Relaxed crystal structures

MgAg2Au3 (Cmmm), relaxed in r2SCAN:
{"group": "Cmmm", "cell": {"a": 4.154, "b": 12.466, "c": 4.016}, "sites": [["Mg", "2a", 0, 0, 0], ["Ag", "4i", 0, 0.333, 0], ["Au", "2c", 0.5, 0, 0.5], ["Au", "4j", 0, 0.1637, 0.5]]}

MgAg5 (Cmmm), relaxed in r2SCAN:
{"group": "Cmmm", "cell": {"a": 4.075, "b": 12.386, "c": 4.132}, "sites": [["Mg", "2a", 0, 0, 0], ["Ag", "4i", 0, 0.3341, 0], ["Ag", "2c", 0.5, 0, 0.5], ["Ag", "4j", 0, 0.1668, 0.5]]}

MgAg5 (Cmmm), relaxed in revTPSS:
{"group": "Cmmm", "cell": {"a": 4.053, "b": 12.173, "c": 4.103}, "sites": [["Mg", "2a", 0, 0, 0], ["Ag", "4i", 0, 0.3337, 0], ["Ag", "2c", 0.5, 0, 0.5], ["Ag", "4j", 0, 0.1675, 0.5]]}

Li5Mg2Ag5 (C2/m), relaxed in r2SCAN:
{"group": "C2/m", "cell": {"a": 12.283, "b": 4.054, "c": 9.164, "beta": 117.55}, "sites": [["Li", "2a", 0, 0, 0], ["Li", "4i", 0.0872, 0, 0.7681], ["Li", "4i", 0.247, 0, 0.2302], ["Mg", "4i", 0.1569, 0, 0.496], ["Ag", "2d", 0, 0.5, 0.5], ["Ag", "4i", 0.3347, 0, -0.0018], ["Ag", "4i", 0.4132, 0, 0.7485]]}

Li5Mg2Ag5 (C2/m), relaxed in r2SCAN:
{"group": "C2/m", "cell": {"a": 13.769, "b": 4.549, "c": 7.845, "beta": 124.86}, "sites": [["Li", "2a", 0, 0, 0], ["Ag", "4i", 0.3402, 0, 0.0062], ["Ag", "4i", 0.1628, 0, 0.4957], ["Ag", "2d", 0, 0.5, 0.5], ["Mg", "4i", 0.2528, 0, 0.2508], ["Li", "4i", 0.5884, 0, 0.2606], ["Li", "4i", 0.9148, 0, 0.2538]]}

LiMgAg4 (C2/m), relaxed in r2SCAN:
{"group": "C2/m", "cell": {"a": 9.669, "b": 3.009, "c": 7.65, "beta": 113.22}, "sites": [["Li", "2a", 0, 0, 0], ["Mg", "2c", 0, 0, 0.5], ["Ag", "4i", 0.3365, 0, 0.1636], ["Ag", "4i", 0.3355, 0, 0.6724]]}

Li3MgAu2 (C2/m), relaxed in r2SCAN:
{"group": "C2/m", "cell": {"a": 14.26, "b": 3.992, "c": 8.307, "beta": 124.65}, "sites": [["Li", "4i", 0.0857, 0, 0.45], ["Li", "4i", 0.2533, 0, 0.3814], ["Li", "4i", 0.4079, 0, 0.2725], ["Mg", "4i", 0.0945, 0, 0.9749], ["Au", "4i", 0.236, 0, 0.8441], ["Au", "4i", 0.4166, 0, 0.7778]]}

Li3MgAu2 (P-3m1), relaxed in r2SCAN:
{"group": "P-3m1", "cell": {"a": 4.421, "c": 5.705}, "sites": [["Mg", "1a", 0, 0, 0], ["Au", "2d", "1/3", "2/3", 0.1931], ["Li", "2d", "1/3", "2/3", 0.6769], ["Li", "1b", 0, 0, 0.5]]}

Li4MgAu (P6/mmm), relaxed in r2SCAN:
{"group": "P6/mmm", "cell": {"a": 4.606, "c": 5.491}, "sites": [["Li", "4h", "1/3", "2/3", 0.2733], ["Mg", "1a", 0, 0, 0], ["Au", "1b", 0, 0, 0.5]]}

Li4MgAu (P3m1), relaxed in r2SCAN:
{"group": "P3m1", "cell": {"a": 4.563, "c": 5.765}, "sites": [["Au", "1a", 0, 0, 0], ["Mg", "1b", "1/3", "2/3", 0.1517], ["Li", "1c", "2/3", "1/3", 0.3151], ["Li", "1a", 0, 0, 0.5018], ["Li", "1b", "1/3", "2/3", 0.6808], ["Li", "1c", "2/3", "1/3", 0.8486]]}
